Relaxed surfaces of LiCo3O6 (C2/m)

Miller indices refer to the conventional cell with roughly a = 4.8 Å, b = 8.4 Å, c = 5.0 Å, beta = 108.8°. A slab's termination, or an adsorbate's site, needn't be the most stable one. Unless it was free, the lattice is the bulk crystal's, which may come from another functional.

A (001) slab with Cl added as an adsorbate (ClCo24Li8O48, net moment 17 μB), relaxed in RPBE with the first 42 atoms held:
81
Lattice="4.8696 8.5091 0 -9.804 0 0 0 0 24.2761" pbc="T T F"
Li -4.516 7.805 6.23
Li 0.386 7.805 6.23
O -5.326 6.415 7.33
O -0.424 6.415 7.33
O -2.918 7.801 7.348
O 1.984 7.801 7.348
O -5.303 0.676 7.358
O -0.401 0.676 7.358
O -7.782 2.117 7.375
O -2.88 2.117 7.375
O -5.343 3.544 7.355
O -0.441 3.544 7.355
O -2.891 4.967 7.384
O 2.011 4.967 7.384
Co -6.148 2.136 8.297
Co -1.246 2.136 8.297
Co -3.716 3.533 8.297
Co 1.186 3.533 8.297
Co -6.142 4.965 8.293
Co -1.24 4.965 8.293
Co -8.571 0.719 8.365
Co -3.669 0.719 8.365
Co -3.706 6.371 8.355
Co 1.196 6.371 8.355
Co -1.275 7.789 8.361
Co 3.627 7.789 8.361
O -6.919 0.713 9.319
O -2.017 0.713 9.319
O -4.532 2.104 9.304
O 0.37 2.104 9.304
O -6.967 3.57 9.264
O -2.065 3.57 9.264
O -4.493 4.954 9.297
O 0.409 4.954 9.297
O -2.085 6.344 9.313
O 2.817 6.344 9.313
O -4.556 7.816 9.308
O 0.346 7.816 9.308
Li -5.423 0.821 10.899
Li -0.521 0.821 10.899
Li -2.817 4.936 10.878
Li 2.085 4.936 10.878
O -1.257 5.011 12.43
O -3.676 6.411 12.436
O -3.699 0.747 12.495
O -8.599 0.778 12.483
O -6.113 2.135 12.489
O -1.202 2.149 12.472
O -3.662 3.615 12.452
O 1.246 3.617 12.462
O -6.164 5.013 12.467
O 1.248 6.411 12.478
O -1.225 7.887 12.463
O 3.669 7.881 12.466
Co -2.035 3.581 13.426
Co -4.512 5.011 13.42
Co 0.402 5.009 13.417
Co -2.046 6.443 13.394
Co -4.51 7.847 13.42
Co -6.941 0.752 13.482
Co -2.039 0.754 13.476
Co -4.48 2.183 13.473
Co 0.422 2.19 13.472
Co -6.942 3.586 13.469
Co 2.861 6.442 13.466
Co 0.392 7.84 13.473
O -5.297 0.755 14.39
O -0.386 0.753 14.379
O -7.754 2.174 14.399
O -2.843 2.185 14.387
O -5.305 3.605 14.379
O -0.425 3.631 14.433
O -2.854 5.027 14.363
O 2.032 5.016 14.373
O -5.277 6.43 14.43
O -0.436 6.392 14.408
O -2.895 7.811 14.413
O 2.025 7.842 14.397
Li -1.053 5.047 15.932
Li -3.755 6.606 15.936
Cl -2.396 5.837 17.548
